Relaxed surfaces of Rb2Na3InO4 (Pnnm)

Miller indices refer to the conventional cell with roughly a = 9.8 Å, b = 9.9 Å, c = 7.6 Å. A slab's termination, or an adsorbate's site, needn't be the most stable one. Unless it was free, the lattice is the bulk crystal's, which may come from another functional.

A (301) slab (16 In, 48 Na, 64 O and 32 Rb atoms), relaxed in r2SCAN+rVV10 with the first 80 atoms held:
160
Lattice="9.7271 0 0 0 24.1583 0 0 0 29.4179" pbc="T T F"
O 0.166 0.08 12.247
O 4.698 12.159 12.247
In 6.101 2.194 12.283
In 8.49 14.273 12.283
Na 6.294 8.201 12.361
Na 8.297 20.281 12.361
O 2.185 6.125 12.504
Rb 0 8.165 12.533
O 2.678 18.204 12.504
Rb 4.864 20.245 12.533
Na 8.927 2.041 12.638
Na 5.663 14.12 12.638
Rb 2.508 2.033 12.658
O 5.029 3.909 12.706
Na 3.433 8.065 12.677
O 2.194 10.065 12.706
Rb 2.356 14.112 12.658
O 9.561 15.988 12.706
Na 1.43 20.144 12.677
O 2.67 22.144 12.706
O 0.166 3.675 13.791
Rb 7.371 5.551 13.839
O 7.534 9.599 13.791
Na 6.294 11.598 13.82
O 4.698 15.754 13.791
Rb 7.219 17.631 13.839
O 7.057 21.678 13.791
Na 8.297 23.677 13.82
Na 4.064 5.543 13.859
Na 0.8 17.622 13.859
O 7.049 1.459 13.994
Rb 0 11.498 13.964
O 7.542 13.538 13.994
Rb 4.864 23.577 13.964
Na 3.433 11.462 14.137
Na 1.43 23.541 14.137
In 1.237 5.39 14.214
In 3.627 17.469 14.214
O 5.029 7.504 14.251
O 9.561 19.583 14.251
O 0.166 6.878 15.167
In 6.101 8.992 15.203
O 4.698 18.957 15.167
In 8.49 21.071 15.203
Na 8.297 2.92 15.281
Na 6.294 14.999 15.281
O 2.678 0.844 15.424
O 2.185 12.923 15.424
Rb 4.864 2.884 15.453
Rb 0 14.963 15.453
Na 1.43 2.784 15.598
O 2.67 4.784 15.627
Rb 2.508 8.831 15.579
Na 8.927 8.839 15.559
O 5.029 10.707 15.627
Na 3.433 14.863 15.598
O 2.194 16.863 15.627
Rb 2.356 20.91 15.579
Na 5.663 20.918 15.559
O 9.561 22.786 15.627
O 7.057 4.317 16.712
Na 8.297 6.317 16.74
O 0.166 10.473 16.712
O 7.534 16.397 16.712
Na 6.294 18.396 16.74
O 4.698 22.552 16.712
Na 0.8 0.262 16.78
Rb 7.219 0.27 16.76
Na 4.064 12.341 16.78
Rb 7.371 12.349 16.76
Rb 4.864 6.217 16.885
O 7.049 8.257 16.914
Rb 0 18.296 16.885
O 7.542 20.336 16.914
In 3.627 0.109 17.135
Na 1.43 6.181 17.057
In 1.237 12.188 17.135
Na 3.433 18.26 17.057
O 9.561 2.223 17.171
O 5.029 14.302 17.171
O 4.849 2.331 7.946
O 0.014 14.41 7.946
In 3.955 3.9 8.706
In 0.909 15.979 8.706
Na 3.556 1.076 9.345
Rb 2.909 7.923 9.266
Na 1.308 13.155 9.345
Rb 1.955 20.002 9.266
Na 6.393 1.798 9.361
O 4.547 5.684 9.415
Na 8.198 13.877 9.361
O 0.316 17.763 9.415
Rb 0.397 1.469 9.517
Rb 4.466 13.548 9.517
O 2.627 11.38 9.701
O 2.236 23.459 9.701
Na 6.062 7.334 9.797
Na 8.529 19.413 9.797
O 2.416 3.225 9.898
O 2.448 15.305 9.898
O 4.836 8.995 10.846
O 0.027 21.074 10.846
O 7.614 2.787 10.933
Na 6.426 4.834 10.861
Rb 9.711 4.845 10.924
O 6.977 14.867 10.933
Rb 4.88 16.924 10.924
Na 8.165 16.913 10.861
Na 0.904 10.996 11.023
Na 3.959 23.075 11.023
Rb 7.077 10.931 11.067
Rb 7.514 23.01 11.067
O 5.241 0.654 11.168
O 9.349 12.733 11.168
Na 3.421 4.812 11.296
O 7.637 6.729 11.26
In 3.68 10.648 11.289
Na 1.443 16.892 11.296
O 6.954 18.808 11.26
In 1.184 22.727 11.289
In 8.544 3.734 18.128
Na 8.284 9.57 18.122
In 6.047 15.813 18.128
Na 6.306 21.649 18.122
O 4.486 1.649 18.249
O 2.773 7.653 18.158
O 0.378 13.728 18.249
O 2.09 19.732 18.158
Na 5.768 3.386 18.395
Rb 2.213 3.451 18.351
Rb 2.65 15.53 18.351
Na 8.823 15.465 18.395
Rb 4.847 9.537 18.494
O 2.75 11.595 18.485
Rb 0.016 21.616 18.494
O 2.113 23.674 18.485
O 9.7 5.387 18.572
Na 1.562 9.548 18.557
O 4.891 17.466 18.572
Na 3.301 21.627 18.557
O 7.28 11.157 19.52
O 7.311 23.236 19.52
Na 1.198 7.048 19.621
Na 3.665 19.127 19.621
O 7.491 3.002 19.717
O 7.1 15.081 19.717
Rb 9.33 0.834 19.9
Rb 5.261 12.913 19.9
O 9.411 8.698 20.003
O 5.18 20.777 20.003
Na 3.334 0.505 20.057
Na 6.171 1.227 20.073
Na 1.529 12.584 20.057
Na 8.419 13.306 20.073
Rb 7.772 6.459 20.152
Rb 6.818 18.539 20.152
In 8.818 10.482 20.712
In 5.772 22.561 20.712
O 9.713 12.051 21.472
O 4.878 24.13 21.472

A (210) slab (12 In, 36 Na, 48 O and 24 Rb atoms), relaxed in r2SCAN+rVV10 with the first 45 atoms held:
120
Lattice="7.3988 0 0 0 21.6659 0 0 0 28.5323" pbc="T T F"
Na 1.848 1.191 12.019
Na 5.55 1.191 12.019
O 3.699 2.578 12.014
O 0 12.968 12.231
Na 0 6.022 12.259
Rb 1.886 10.663 12.494
Rb 5.513 10.663 12.494
Na 0 15.304 12.729
O 0 8.358 12.757
O 3.699 18.749 12.974
Na 1.848 20.136 12.969
Na 5.55 20.136 12.969
O 1.957 5.338 13.056
O 5.442 5.338 13.056
In 3.699 4.249 13.269
Rb 0 3.062 13.734
Rb 3.699 14.031 13.667
Na 1.851 7.505 13.85
Na 5.548 7.505 13.85
O 3.699 8.954 13.99
O 1.743 0.491 14.219
O 5.656 0.491 14.219
Na 3.699 1.541 14.166
O 0 19.359 14.2
In 0 12.936 14.321
Rb 1.813 17.129 14.635
Rb 5.585 17.129 14.635
In 0 21.322 14.949
Na 3.699 11.052 15.104
O 1.743 12.101 15.051
O 5.656 12.101 15.051
O 0 14.9 15.07
O 3.699 3.639 15.28
Na 1.851 5.088 15.419
Na 5.548 5.088 15.419
Rb 0 9.53 15.535
Rb 3.699 20.227 15.602
In 3.699 8.343 16.001
O 1.957 7.255 16.214
O 5.442 7.255 16.214
Na 1.848 14.122 16.301
Na 5.55 14.122 16.301
O 3.699 15.51 16.296
O 0 4.234 16.513
Na 0 18.954 16.54
Na 0 15.07 7.88
O 0 21.408 7.988
Na 0 1.913 8.131
Rb 1.755 19.169 8.074
Rb 5.644 19.169 8.074
O 1.817 14.051 8.739
O 5.582 14.051 8.739
O 0 17.218 8.676
Na 1.939 7.208 8.785
Na 5.46 7.208 8.785
In 3.699 13.519 9.021
O 3.699 5.92 9.14
Rb 0 11.562 9.126
Na 1.89 16.293 9.498
Na 5.509 16.293 9.498
Rb 3.699 0.98 9.584
O 3.699 17.719 9.748
Na 3.699 10.297 9.751
O 0 6.49 9.939
O 1.733 9.315 9.944
O 5.666 9.315 9.944
In 0 21.535 10.041
Rb 1.844 4.346 10.306
Rb 5.555 4.346 10.306
O 0 1.942 10.456
In 0 8.443 10.661
O 3.699 12.45 10.789
Na 3.699 19.724 10.825
O 1.804 20.862 10.784
O 5.595 20.862 10.784
Na 1.729 13.772 11.098
Na 5.67 13.772 11.098
Rb 0 18.171 11.289
Rb 3.699 7.396 11.406
In 3.699 17.052 11.735
O 1.988 15.915 11.948
O 5.41 15.915 11.948
Rb 1.881 1.934 16.835
Rb 5.518 1.934 16.835
Na 0 6.525 17.031
O 0 21.289 16.996
Na 1.883 11.275 17.151
Na 5.516 11.275 17.151
O 3.699 10.026 17.27
O 1.917 18.248 17.415
O 5.482 18.248 17.415
In 3.699 17.19 17.564
Rb 3.699 5.187 17.861
Rb 0 16.106 17.941
Na 1.713 20.51 18.136
Na 5.686 20.51 18.136
O 3.699 0.185 18.318
O 0 10.632 18.354
O 1.824 13.317 18.546
O 5.575 13.317 18.546
In 0 4.12 18.63
In 0 12.577 18.881
Na 3.699 14.586 18.871
Rb 1.8 8.226 19.051
Rb 5.599 8.226 19.051
O 1.749 3.297 19.341
O 5.65 3.297 19.341
O 0 6.086 19.333
Na 3.699 2.325 19.51
O 3.699 16.691 19.569
Rb 3.699 11.447 19.689
Na 2.058 18.152 19.95
Na 5.341 18.152 19.95
O 3.699 6.676 20.098
In 3.699 20.899 20.16
Rb 0 0.859 20.376
O 1.842 20.315 20.432
O 5.557 20.315 20.432
Na 1.948 5.37 20.493
Na 5.451 5.37 20.493
